Relaxed structures: F-43m CdSe(110) on Imma MgB7(001)

5 cells of CdSe(110) on 2 of MgB7(001), with [001] along [100]; the film is strained by −2.6% and −3.6% in the plane and +3.1% along its normal. The learned potential PET-MAD placed the film on the substrate, for up to three pairs of terminations. DFT then relaxed up to 6 Å on each side of the interface, with the rest of the substrate held and the rest of the film rigid, and the same atoms of each slab alone.

The interface (224 B, 55 Cd, 32 Mg and 55 Se atoms), relaxed in r2SCAN+rVV10:
366
Lattice="5.9545 0 0 0 20.832 0 0 0 53.76" pbc="T T F"
Mg 4.224 2.604 6.916
Mg 4.224 13.02 6.916
B 2.976 0.795 7.519
B 2.973 4.412 7.516
B 2.976 11.211 7.519
B 2.973 14.828 7.516
B 2.128 5.84 7.686
B 3.811 5.856 7.684
B 2.132 9.782 7.683
B 3.813 9.765 7.684
B 2.128 16.256 7.686
B 3.811 16.272 7.684
B 2.132 20.198 7.683
B 3.813 20.181 7.684
Mg 0.066 7.788 7.776
Mg 0.066 18.203 7.776
B 0.018 1.772 8.147
B 0.018 3.437 8.147
B 0.018 12.188 8.147
B 0.018 13.853 8.147
B 4.506 0.82 8.45
B 1.458 0.854 8.43
B 1.456 4.353 8.433
B 4.506 11.236 8.45
B 1.458 11.27 8.43
B 1.456 14.769 8.433
B 4.503 4.387 8.453
B 4.503 14.803 8.453
B 2.967 6.96 8.757
B 2.97 8.664 8.757
B 2.967 17.376 8.757
B 2.97 19.079 8.757
B 2.972 1.749 9.043
B 2.972 3.457 9.043
B 2.972 12.165 9.043
B 2.972 13.873 9.043
B 1.463 6.008 9.269
B 4.486 6.025 9.269
B 1.463 9.613 9.266
B 4.486 9.598 9.269
B 1.463 16.424 9.269
B 4.486 16.441 9.269
B 1.463 20.029 9.266
B 4.486 20.014 9.269
B 5.952 6.729 9.841
B 5.952 8.891 9.835
B 5.952 17.145 9.841
B 5.952 19.307 9.835
B 2.047 0.68 10.172
B 3.905 0.677 10.177
B 2.049 4.525 10.174
B 3.904 4.53 10.179
B 2.047 11.096 10.172
B 3.905 11.093 10.177
B 2.049 14.941 10.174
B 3.904 14.946 10.179
Mg 0.053 2.602 10.293
B 2.976 6.04 10.318
B 2.977 9.583 10.319
Mg 0.053 13.018 10.293
B 2.976 16.456 10.318
B 2.977 19.998 10.319
Mg 1.499 7.813 10.921
Mg 4.457 7.813 10.929
Mg 1.499 18.229 10.921
Mg 4.457 18.229 10.929
B 0.001 6.072 11.51
B 0 9.551 11.507
B 0.001 16.488 11.51
B 0 19.967 11.507
B 0.939 0.661 11.609
B 5.013 0.662 11.607
B 0.94 4.546 11.609
B 5.014 4.545 11.607
B 0.939 11.077 11.609
B 5.013 11.078 11.607
B 0.94 14.962 11.609
B 5.014 14.961 11.607
Mg 2.977 2.604 11.834
Mg 2.977 13.02 11.834
B 2.977 6.684 11.997
B 2.977 8.94 11.997
B 2.977 17.1 11.997
B 2.977 19.356 11.997
B 1.471 6.022 12.569
B 4.483 6.022 12.569
B 1.471 9.601 12.569
B 4.483 9.601 12.569
B 1.471 16.438 12.569
B 4.484 16.438 12.569
B 1.471 20.017 12.569
B 4.484 20.017 12.569
B 0 1.733 12.732
B 0 3.475 12.732
B 0 12.149 12.732
B 0 13.891 12.732
B 0 6.941 13.129
B 0 8.683 13.129
B 0 17.357 13.129
B 0 19.099 13.129
B 1.471 0.815 13.292
B 4.483 0.815 13.292
B 1.471 4.394 13.292
B 4.484 4.394 13.292
B 1.471 11.23 13.292
B 4.483 11.23 13.292
B 1.471 14.809 13.292
B 4.484 14.809 13.292
B 2.977 1.476 13.864
B 2.977 3.732 13.864
B 2.977 11.892 13.864
B 2.977 14.148 13.864
Mg 2.977 7.812 14.027
Mg 2.977 18.228 14.027
B 0.927 5.874 14.252
B 5.027 5.874 14.252
B 0.927 9.75 14.252
B 5.027 9.75 14.252
B 0.927 16.29 14.252
B 5.027 16.29 14.252
B 0.927 20.166 14.252
B 5.027 20.166 14.252
B 0 0.861 14.357
B 0 4.347 14.357
B 0 11.277 14.357
B 0 14.763 14.357
Mg 1.489 2.604 14.953
Mg 4.466 2.604 14.953
Mg 1.489 13.02 14.953
Mg 4.466 13.02 14.953
B 2.977 0.861 15.55
B 2.977 4.347 15.55
B 2.977 11.277 15.55
B 2.977 14.763 15.55
B 2.05 5.874 15.655
B 3.904 5.874 15.655
B 2.05 9.75 15.655
B 3.904 9.75 15.655
B 2.05 16.29 15.655
B 3.904 16.29 15.655
B 2.05 20.166 15.655
B 3.904 20.166 15.655
Mg 0 7.812 15.88
Mg 0 18.228 15.88
B 0 1.476 16.043
B 0 3.732 16.043
B 0 11.892 16.043
B 0 14.148 16.043
B 1.506 0.815 16.615
B 4.448 0.815 16.615
B 1.506 4.394 16.615
B 4.448 4.394 16.615
B 1.506 11.23 16.615
B 4.448 11.23 16.615
B 1.506 14.809 16.615
B 4.448 14.809 16.615
B 2.977 6.941 16.779
B 2.977 8.683 16.779
B 2.977 17.357 16.779
B 2.977 19.099 16.779
B 2.977 1.733 17.175
B 2.977 3.475 17.175
B 2.977 12.149 17.175
B 2.977 13.891 17.175
B 1.506 6.022 17.338
B 4.448 6.022 17.338
B 1.506 9.601 17.338
B 4.448 9.601 17.338
B 1.506 16.438 17.338
B 4.448 16.438 17.338
B 1.506 20.017 17.338
B 4.448 20.017 17.338
B 0 6.684 17.91
B 0 8.94 17.91
B 0 17.1 17.91
B 0 19.356 17.91
Mg 0.31 2.609 18.086
Mg 0.258 13.038 18.097
B 3.906 0.638 18.282
B 2.045 0.653 18.3
B 2.042 4.554 18.298
B 3.91 4.571 18.277
B 2.042 11.064 18.302
B 3.911 11.059 18.281
B 2.05 14.97 18.307
B 3.916 14.976 18.279
B 2.967 6.074 18.405
B 2.974 9.545 18.405
B 2.971 16.49 18.406
B 2.966 19.959 18.403
Mg 4.469 7.807 19.034
Mg 1.46 18.218 19.044
Mg 4.458 18.219 19.015
Mg 1.465 7.809 19.064
Mg 3.383 2.623 19.602
B 0.008 6.059 19.64
B 0.001 9.573 19.623
Mg 3.31 13.017 19.589
B 5.946 16.465 19.619
B 5.938 19.984 19.598
B 0.92 0.673 19.707
B 5.014 0.657 19.69
B 0.923 4.53 19.711
B 5.01 4.559 19.675
B 0.918 11.094 19.72
B 5.025 11.086 19.682
B 0.943 14.962 19.736
B 5.031 14.953 19.69
B 2.97 6.648 20.107
B 2.971 8.958 20.107
B 2.957 17.095 20.107
B 2.954 19.345 20.103
B 4.431 20.05 20.645
B 5.887 3.446 20.737
B 1.486 5.96 20.73
B 4.476 5.993 20.675
B 1.494 9.649 20.69
B 4.462 9.637 20.673
B 1.467 16.427 20.701
B 4.451 16.39 20.653
B 1.477 20.044 20.67
B 5.899 1.75 20.757
B 5.94 12.184 20.771
B 5.943 13.885 20.795
B 5.913 17.335 21.206
B 5.911 19.104 21.198
B 0.02 6.905 21.273
B 0.02 8.693 21.27
B 1.442 0.898 21.441
B 4.395 0.873 21.378
B 1.425 4.273 21.414
B 4.393 4.332 21.362
B 1.493 11.328 21.419
B 4.443 11.313 21.379
B 4.443 14.745 21.378
B 1.483 14.78 21.487
B 2.934 1.768 21.669
B 2.926 3.419 21.664
B 2.978 12.213 21.671
B 2.984 13.869 21.669
Mg 3.277 7.74 22.099
Mg 3.519 18.171 22.134
B 5.154 9.915 22.222
B 0.71 20.328 22.154
B 5.826 4.212 22.325
B 5.035 5.795 22.337
B 0.92 9.875 22.346
B 5.018 16.203 22.33
B 0.819 16.276 22.343
B 4.995 20.231 22.309
B 5.862 0.954 22.376
B 0.836 5.665 22.384
B 5.923 11.369 22.376
B 5.892 14.723 22.381
Mg 1.497 13.028 23.27
Mg 1.521 2.765 23.431
Cd 4.577 2.597 23.74
Se 1.628 17.545 23.837
Se 2.234 9.374 23.857
Cd 4.627 12.706 23.86
Se 1.801 5.453 24.261
Cd 3.914 16.023 24.34
Cd 4.322 6.385 24.41
Cd 4.18 20.006 24.401
Se 2.55 1.113 25.027
Se 2.686 13.83 25.263
Cd 0.97 9.384 26.253
Se 5.212 11.371 26.394
Se 5.108 3.273 26.477
Se 5.063 7.475 26.607
Cd 0.969 17.643 26.555
Cd 0.68 5.374 26.742
Se 5.279 15.68 26.65
Se 5.358 19.757 26.688
Cd 0.712 1.215 26.898
Cd 0.692 13.44 26.985
Se 2.116 9.411 28.702
Cd 3.931 11.334 28.715
Cd 3.855 3.15 28.791
Se 2.23 5.219 28.826
Cd 3.829 15.605 28.822
Se 2.263 17.695 28.823
Cd 3.834 19.762 28.828
Cd 3.72 7.373 28.902
Se 2.305 1.052 28.952
Se 2.354 13.456 28.991
Cd 0.829 1.038 31.064
Se 5.205 3.122 31.063
Cd 0.829 5.205 31.064
Se 5.205 7.289 31.063
Cd 0.829 9.371 31.064
Se 5.205 11.455 31.063
Cd 0.829 13.537 31.064
Se 5.205 15.621 31.063
Cd 0.829 17.704 31.064
Se 5.205 19.788 31.063
Se 2.228 1.039 33.291
Cd 3.806 3.122 33.291
Se 2.228 5.205 33.291
Cd 3.806 7.288 33.291
Se 2.228 9.372 33.291
Cd 3.806 11.454 33.291
Se 2.228 13.538 33.291
Cd 3.806 15.621 33.291
Se 2.228 17.704 33.291
Cd 3.806 19.787 33.291
Cd 0.829 1.038 35.519
Se 5.205 3.122 35.519
Cd 0.829 5.205 35.519
Se 5.205 7.289 35.519
Cd 0.829 9.371 35.519
Se 5.205 11.455 35.519
Cd 0.829 13.537 35.519
Se 5.205 15.621 35.519
Cd 0.829 17.704 35.519
Se 5.205 19.788 35.519
Se 2.228 1.039 37.746
Cd 3.806 3.122 37.747
Se 2.228 5.205 37.746
Cd 3.806 7.288 37.747
Se 2.228 9.372 37.746
Cd 3.806 11.454 37.747
Se 2.228 13.538 37.746
Cd 3.806 15.621 37.747
Se 2.228 17.704 37.746
Cd 3.806 19.787 37.747
Cd 0.829 1.038 39.975
Se 5.205 3.122 39.974
Cd 0.829 5.205 39.975
Se 5.205 7.289 39.974
Cd 0.829 9.371 39.975
Se 5.205 11.455 39.974
Cd 0.829 13.537 39.975
Se 5.205 15.621 39.974
Cd 0.829 17.704 39.975
Se 5.205 19.788 39.974
Cd 3.754 3.128 42.142
Cd 3.754 7.295 42.142
Cd 3.754 11.461 42.142
Cd 3.754 15.628 42.142
Cd 3.754 19.794 42.142
Se 2.173 1.047 42.243
Se 2.173 5.213 42.243
Se 2.173 9.379 42.243
Se 2.173 13.546 42.243
Se 2.173 17.712 42.243
Se 5.209 3.139 44.337
Se 5.209 7.305 44.337
Se 5.209 11.472 44.337
Se 5.209 15.638 44.337
Se 5.209 19.804 44.337
Cd 0.838 1.055 44.566
Cd 0.838 5.221 44.566
Cd 0.838 9.388 44.566
Cd 0.838 13.554 44.566
Cd 0.838 17.721 44.566
Cd 3.334 3.139 46.09
Cd 3.334 7.305 46.09
Cd 3.334 11.472 46.09
Cd 3.334 15.638 46.09
Cd 3.334 19.805 46.09
Se 2.058 1.055 46.871
Se 2.058 5.222 46.871
Se 2.058 9.388 46.871
Se 2.058 13.554 46.871
Se 2.058 17.721 46.871

The strained slab of F-43m CdSe(110) alone (55 Cd and 55 Se atoms), relaxed in r2SCAN+rVV10:
110
Lattice="5.9545 0 0 0 20.832 0 0 0 35.84" pbc="T T F"
Se 2.083 0.925 6.567
Se 2.082 5.092 6.568
Se 2.084 9.258 6.568
Se 2.082 13.424 6.568
Se 2.082 17.592 6.57
Cd 3.362 3.009 7.34
Cd 3.362 7.175 7.342
Cd 3.362 11.342 7.342
Cd 3.36 15.509 7.341
Cd 3.36 19.675 7.343
Cd 0.866 0.924 8.875
Cd 0.865 5.09 8.875
Cd 0.864 9.255 8.874
Cd 0.865 13.423 8.877
Cd 0.862 17.588 8.876
Se 5.235 3.006 9.099
Se 5.234 7.172 9.099
Se 5.235 11.338 9.1
Se 5.233 15.504 9.099
Se 5.236 19.672 9.1
Se 2.203 0.919 11.195
Se 2.202 5.084 11.194
Se 2.201 9.25 11.194
Se 2.202 13.418 11.194
Se 2.202 17.584 11.194
Cd 3.785 3.001 11.296
Cd 3.783 7.167 11.296
Cd 3.785 11.334 11.296
Cd 3.784 15.501 11.297
Cd 3.784 19.666 11.297
Cd 0.859 0.913 13.466
Se 5.235 2.997 13.465
Cd 0.859 5.079 13.466
Se 5.235 7.163 13.465
Cd 0.859 9.245 13.466
Se 5.235 11.329 13.465
Cd 0.859 13.412 13.466
Se 5.235 15.496 13.465
Cd 0.859 17.578 13.466
Se 5.235 19.662 13.465
Se 2.258 0.913 15.693
Cd 3.836 2.996 15.694
Se 2.258 5.08 15.693
Cd 3.836 7.162 15.694
Se 2.258 9.246 15.693
Cd 3.836 11.329 15.694
Se 2.258 13.412 15.693
Cd 3.836 15.495 15.694
Se 2.258 17.579 15.693
Cd 3.836 19.662 15.694
Cd 0.859 0.913 17.921
Se 5.235 2.997 17.921
Cd 0.859 5.079 17.921
Se 5.235 7.163 17.921
Cd 0.859 9.245 17.921
Se 5.235 11.329 17.921
Cd 0.859 13.412 17.921
Se 5.235 15.496 17.921
Cd 0.859 17.578 17.921
Se 5.235 19.662 17.921
Se 2.258 0.913 20.148
Cd 3.836 2.996 20.149
Se 2.258 5.08 20.148
Cd 3.836 7.162 20.149
Se 2.258 9.246 20.148
Cd 3.836 11.329 20.149
Se 2.258 13.412 20.148
Cd 3.836 15.495 20.149
Se 2.258 17.579 20.148
Cd 3.836 19.662 20.149
Cd 0.859 0.913 22.377
Se 5.235 2.997 22.376
Cd 0.859 5.079 22.377
Se 5.235 7.163 22.376
Cd 0.859 9.245 22.377
Se 5.235 11.329 22.376
Cd 0.859 13.412 22.377
Se 5.235 15.496 22.376
Cd 0.859 17.578 22.377
Se 5.235 19.662 22.376
Cd 3.784 3.003 24.544
Cd 3.784 7.169 24.544
Cd 3.784 11.336 24.544
Cd 3.784 15.502 24.544
Cd 3.784 19.669 24.544
Se 2.203 0.921 24.646
Se 2.203 5.087 24.646
Se 2.203 9.254 24.646
Se 2.203 13.42 24.646
Se 2.203 17.587 24.646
Se 5.239 3.013 26.739
Se 5.239 7.18 26.739
Se 5.239 11.346 26.739
Se 5.239 15.512 26.739
Se 5.239 19.679 26.739
Cd 0.868 0.93 26.968
Cd 0.868 5.096 26.968
Cd 0.868 9.262 26.968
Cd 0.868 13.429 26.968
Cd 0.868 17.595 26.968
Cd 3.364 3.013 28.493
Cd 3.364 7.18 28.493
Cd 3.364 11.346 28.493
Cd 3.364 15.512 28.493
Cd 3.364 19.679 28.493
Se 2.088 0.93 29.273
Se 2.088 5.096 29.273
Se 2.088 9.262 29.273
Se 2.088 13.429 29.273
Se 2.088 17.595 29.273
